Relaxed crystal structures

Cd3Se2S (Cc), relaxed in HSE06+D3:
{"group": "Cc", "cell": {"a": 7.312, "b": 12.661, "c": 7.307, "beta": 109.45}, "sites": [["Cd", "4a", 0, 0.0777, 0], ["Cd", "4a", 0.0024, 0.244, 0.5117], ["Cd", "4a", 0.0156, 0.4163, 0.0122], ["Se", "4a", 0.3801, 0.0839, 0.1326], ["Se", "4a", 0.3813, 0.2523, 0.6322], ["S", "4a", 0.3809, 0.4184, 0.1337]]}

HgCdSe2 (I-42d), relaxed in HSE06+D3:
{"group": "I-42d", "cell": {"a": 6.062, "c": 12.156}, "sites": [["Cd", "4a", 0, 0, 0], ["Hg", "4b", 0, 0, 0.5], ["Se", "8d", 0.2478, 0.25, 0.125]]}

Tl2SeS (P4/mbm), relaxed in HSE06+D3:
{"group": "P4/mbm", "cell": {"a": 7.776, "c": 6.854}, "sites": [["Tl", "4e", 0, 0, 0.2418], ["Tl", "4f", 0, 0.5, 0.2464], ["S", "4g", 0.1732, 0.6732, 0], ["Se", "4h", 0.3172, 0.8172, 0.5]]}

Tl6SeS2 (P31m), relaxed in HSE06+D3:
{"group": "P31m", "cell": {"a": 6.995, "c": 5.984}, "sites": [["Tl", "3c", 0.2867, 0, 0], ["Tl", "3c", 0.6035, 0, 0.4448], ["Se", "1a", 0, 0, 0.5982], ["S", "2b", "1/3", "2/3", 0.7715]]}

Tl6Se2S (P-3), relaxed in HSE06+D3:
{"group": "P-3", "cell": {"a": 7.095, "c": 5.935}, "sites": [["Tl", "6g", 0.0697, 0.3589, 0.2796], ["Se", "2d", "1/3", "2/3", 0.8917], ["S", "1a", 0, 0, 0]]}

Tl2Se (P31m), relaxed in HSE06+D3:
{"group": "P31m", "cell": {"a": 7.263, "c": 5.835}, "sites": [["Tl", "3c", 0.2781, 0, 0], ["Tl", "3c", 0.6137, 0, 0.43], ["Se", "1a", 0, 0, 0.5946], ["Se", "2b", "1/3", "2/3", 0.7709]]}

Ag4SeS (P21), relaxed in HSE06+D3:
{"group": "P2_1", "cell": {"a": 4.175, "b": 6.767, "c": 7.998, "beta": 101.66}, "sites": [["Ag", "2a", 0.5231, 0.015, 0.0729], ["Ag", "2a", 1.0509, 0.9687, 0.3721], ["Ag", "2a", 0.0078, 0.3542, 0.1972], ["Ag", "2a", 0.5336, 0.6467, 0.3029], ["S", "2a", 0.0807, 0.2298, 0.9001], ["Se", "2a", 0.4123, 0.7385, 0.6078]]}

Tl2CdSe2 (Ibam), relaxed in HSE06+D3:
{"group": "Ibam", "cell": {"a": 6.927, "b": 12.991, "c": 6.546}, "sites": [["Tl", "8j", 0.1559, 0.3548, 0], ["Cd", "4a", 0, 0, 0.25], ["Se", "8j", 0.2095, 0.1169, 0]]}

Tl6Se2S (R-3), relaxed in HSE06+D3:
{"group": "R-3", "cell": {"a": 7.497, "c": 16.574}, "sites": [["Tl", "18f", 0.008, 0.3256, 0.0964], ["Se", "6c", 0, 0, 0.3284], ["S", "3a", 0, 0, 0]]}

Tl6Se2S (C2/m), relaxed in HSE06+D3:
{"group": "C2/m", "cell": {"a": 13.109, "b": 4.348, "c": 9.266, "beta": 99.46}, "sites": [["Tl", "4i", 0.0521, 0, 0.3081], ["Tl", "4i", 0.3529, 0, 0.0232], ["Tl", "4i", 0.3601, 0, 0.3978], ["Se", "4i", 0.2879, 0, 0.6989], ["S", "2a", 0, 0, 0]]}

Tl10Se4S (P4/n), relaxed in HSE06+D3:
{"group": "P4/n", "origin": 2, "cell": {"a": 8.447, "c": 12.322}, "sites": [["Tl", "8g", 0.3681, 0.9307, 0.9056], ["Tl", "8g", 0.401, 0.8893, 0.604], ["Tl", "2c", 0.25, 0.25, 0.7002], ["Tl", "2c", 0.25, 0.25, 0.1748], ["Se", "8g", 0.5964, 0.088, 0.7465], ["S", "2c", 0.25, 0.25, -0.0688]]}

Tl6Se2S (P31m), relaxed in HSE06+D3:
{"group": "P31m", "cell": {"a": 7.202, "c": 5.864}, "sites": [["Tl", "3c", 0.2807, 0, 0], ["Tl", "3c", 0.6334, 0, 0.4332], ["S", "1a", 0, 0, 0.6169], ["Se", "2b", "1/3", "2/3", 0.7683]]}
